Relaxed surfaces of ZnGa4Si3Pt4 (P-43m)

Miller indices refer to the conventional cell with roughly a = 5.8 Å. A slab's termination, or an adsorbate's site, needn't be the most stable one. Unless it was free, the lattice is the bulk crystal's, which may come from another functional.

A (111) slab (16 Ga, 16 Pt, 12 Si and 4 Zn atoms), relaxed in r2SCAN with the first 24 atoms held:
48
Lattice="8.2681 0 0 4.134 7.1603 0 0 0 26.034" pbc="T T F"
Ga 0 0 10.485
Si 4.134 0 10.485
Si 2.067 3.58 10.485
Si 6.201 3.58 10.485
Pt 2.099 1.212 11.342
Pt 6.169 1.212 11.342
Pt 4.134 4.736 11.342
Pt 8.268 4.774 11.29
Zn 4.134 2.387 12.173
Ga 8.268 2.387 12.173
Ga 6.201 5.967 12.173
Ga 10.335 5.967 12.173
Si 2.067 1.193 13.861
Si 6.201 1.193 13.861
Si 4.134 4.774 13.861
Ga 8.268 4.774 13.861
Pt 8.268 2.35 14.718
Pt 4.134 2.387 14.665
Pt 6.169 5.986 14.718
Pt 10.367 5.986 14.718
Zn 0 0 15.549
Ga 4.134 0 15.549
Ga 2.067 3.58 15.549
Ga 6.201 3.58 15.549
Ga 4.134 2.387 7.191
Si 8.268 2.384 7.353
Si 6.199 5.968 7.353
Si 10.337 5.968 7.353
Pt 0 0 7.866
Pt 6.232 3.598 7.997
Pt 10.304 3.598 7.997
Pt 8.268 7.125 7.997
Ga 2.055 1.186 8.795
Ga 6.213 1.186 8.795
Ga 4.134 4.788 8.795
Zn 8.268 4.774 8.805
Ga 4.134 2.387 17.267
Si 8.268 2.382 17.285
Si 6.197 5.969 17.285
Si 10.339 5.969 17.285
Pt 0 0 18.025
Pt 6.25 3.608 18.047
Pt 10.286 3.608 18.047
Pt 8.268 7.104 18.047
Ga 2.077 1.199 18.805
Ga 6.191 1.199 18.805
Ga 4.134 4.762 18.805
Zn 8.268 4.774 18.919

A (221) slab (24 Ga, 24 Pt, 18 Si and 6 Zn atoms), relaxed in r2SCAN with the first 28 atoms held:
72
Lattice="8.2681 0 0 4.134 12.4021 0 0 0 25.9128" pbc="T T F"
Si 0 0 11.008
Ga 4.134 0 11.008
Ga 2.067 6.201 11.008
Ga 6.201 6.201 11.008
Pt 2.035 1.399 11.502
Pt 6.233 1.399 11.502
Ga 4.134 2.756 11.982
Zn 8.268 2.756 11.982
Si 6.201 8.957 11.982
Si 10.335 8.957 11.982
Pt 4.134 10.324 12.431
Pt 8.268 10.303 12.492
Ga 4.134 5.512 12.956
Si 8.268 5.512 12.956
Ga 6.201 11.713 12.956
Ga 10.335 11.713 12.956
Pt 6.233 6.911 13.451
Pt 10.303 6.911 13.451
Si 2.067 2.067 13.931
Si 6.201 2.067 13.931
Ga 4.134 8.268 13.931
Zn 8.268 8.268 13.931
Pt 4.134 3.413 14.441
Pt 8.268 3.434 14.38
Ga 2.067 4.823 14.905
Ga 6.201 4.823 14.905
Ga 4.134 11.024 14.905
Si 8.268 11.024 14.905
Ga 8.265 1.538 7.353
Si 4.133 1.519 7.459
Pt 2.151 2.847 7.844
Pt 6.113 2.85 7.844
Zn 4.13 4.496 7.941
Ga 8.266 4.292 7.992
Si 6.212 10.394 8.314
Si 10.32 10.393 8.31
Pt 8.266 11.695 8.481
Pt 4.131 11.683 8.635
Ga 8.266 6.897 8.9
Ga 2.077 0.65 9.084
Ga 6.186 0.651 9.081
Si 4.135 6.936 9.168
Pt 6.18 8.269 9.546
Pt 10.354 8.267 9.544
Zn 4.132 9.611 10.031
Ga 8.268 9.63 10.026
Si 2.047 3.498 10.122
Si 6.224 3.499 10.121
Pt 4.135 4.785 10.479
Pt 8.268 4.818 10.59
Pt 2.108 0.048 15.322
Pt 6.161 0.046 15.321
Ga 8.267 1.329 15.815
Zn 4.137 1.363 15.863
Si 6.213 7.612 15.951
Si 10.328 7.613 15.95
Pt 4.136 8.985 16.359
Pt 8.269 8.997 16.366
Ga 8.271 3.993 16.949
Si 4.136 4.003 16.96
Ga 6.203 10.381 17.036
Ga 10.332 10.382 17.031
Pt 2.111 5.402 17.312
Pt 6.161 5.4 17.312
Zn 4.137 6.814 17.552
Ga 8.268 6.79 17.615
Si 2.081 0.504 17.789
Si 6.193 0.505 17.788
Pt 8.27 1.715 18.257
Pt 4.135 1.838 18.264
Ga 2.044 3.194 18.604
Ga 6.225 3.193 18.604

A (110) slab (12 Ga, 12 Pt, 9 Si and 3 Zn atoms), relaxed in r2SCAN with the first 12 atoms held:
36
Lattice="5.8464 0 0 0 8.2681 0 0 0 24.5872" pbc="T T F"
Ga 0 0 11.244
Ga 2.923 0 11.244
Pt 4.408 2.099 11.244
Zn 0 4.134 11.244
Si 2.923 4.134 11.244
Pt 4.408 6.169 11.244
Pt 1.439 0 13.343
Si 0 2.067 13.311
Ga 2.923 2.067 13.311
Pt 1.439 4.134 13.279
Si 0 6.201 13.311
Ga 2.923 6.201 13.311
Zn 0.095 0 6.96
Ga 2.969 4.134 7.093
Ga 5.816 4.134 7.08
Si 3.063 0 7.268
Pt 4.403 2.009 7.254
Pt 4.403 6.259 7.254
Pt 1.404 0 9.103
Si 0.007 2.076 9.18
Ga 2.874 2.067 9.228
Pt 1.443 4.134 9.211
Si 0.007 6.192 9.18
Ga 2.874 6.201 9.228
Ga 5.823 4.134 15.336
Zn 0.012 0 15.38
Si 2.913 0 15.404
Pt 4.407 2.029 15.391
Ga 2.905 4.134 15.406
Pt 4.407 6.239 15.391
Si 0.133 2.049 17.293
Si 0.133 6.219 17.293
Pt 1.482 0 17.39
Pt 1.361 4.134 17.433
Ga 2.916 2.097 17.483
Ga 2.916 6.171 17.483

A (210) slab (16 Ga, 16 Pt, 12 Si and 4 Zn atoms), relaxed in r2SCAN with the first 22 atoms held:
48
Lattice="5.8464 0 0 0 13.073 0 0 0 24.6377" pbc="T T F"
Ga 0 1.307 10.348
Ga 2.923 1.307 10.348
Si 0 7.844 10.348
Ga 2.923 7.844 10.348
Pt 4.408 3.299 11.012
Pt 1.439 9.815 10.971
Zn 0 5.229 11.655
Si 2.923 5.229 11.655
Si 0 11.766 11.655
Ga 2.923 11.766 11.655
Pt 1.439 0.643 12.339
Pt 4.408 7.16 12.299
Si 0 2.615 12.962
Ga 2.923 2.615 12.962
Ga 0 9.151 12.962
Ga 2.923 9.151 12.962
Pt 1.439 4.586 13.585
Pt 4.408 11.143 13.626
Zn 0 0 14.27
Si 2.923 0 14.27
Si 0 6.536 14.27
Ga 2.923 6.536 14.27
Ga 3.648 1.082 7.384
Ga 2.658 7.013 7.598
Si 0.034 0.26 7.912
Ga 5.26 6.139 8.062
Pt 2.091 12.308 8.061
Pt 1.567 2.107 8.386
Pt 4.454 8.563 8.547
Zn 0.266 10.577 8.726
Ga 3.198 4.094 8.824
Si 3.036 10.425 9.132
Si 0.121 3.884 9.151
Pt 1.488 5.884 9.638
Pt 4.433 12.377 9.678
Pt 4.397 1.931 15.003
Pt 1.411 8.434 14.996
Si 0.138 10.503 15.433
Ga 3.024 4.06 15.569
Ga 0.218 3.808 15.837
Ga 3.135 10.347 15.914
Pt 1.56 12.347 16.074
Pt 4.609 5.9 16.179
Ga 2.37 1.738 16.525
Pt 4.97 8.746 16.62
Si 0.023 1.045 16.75
Si 2.976 7.606 16.74
Zn 0.787 6.841 17.271
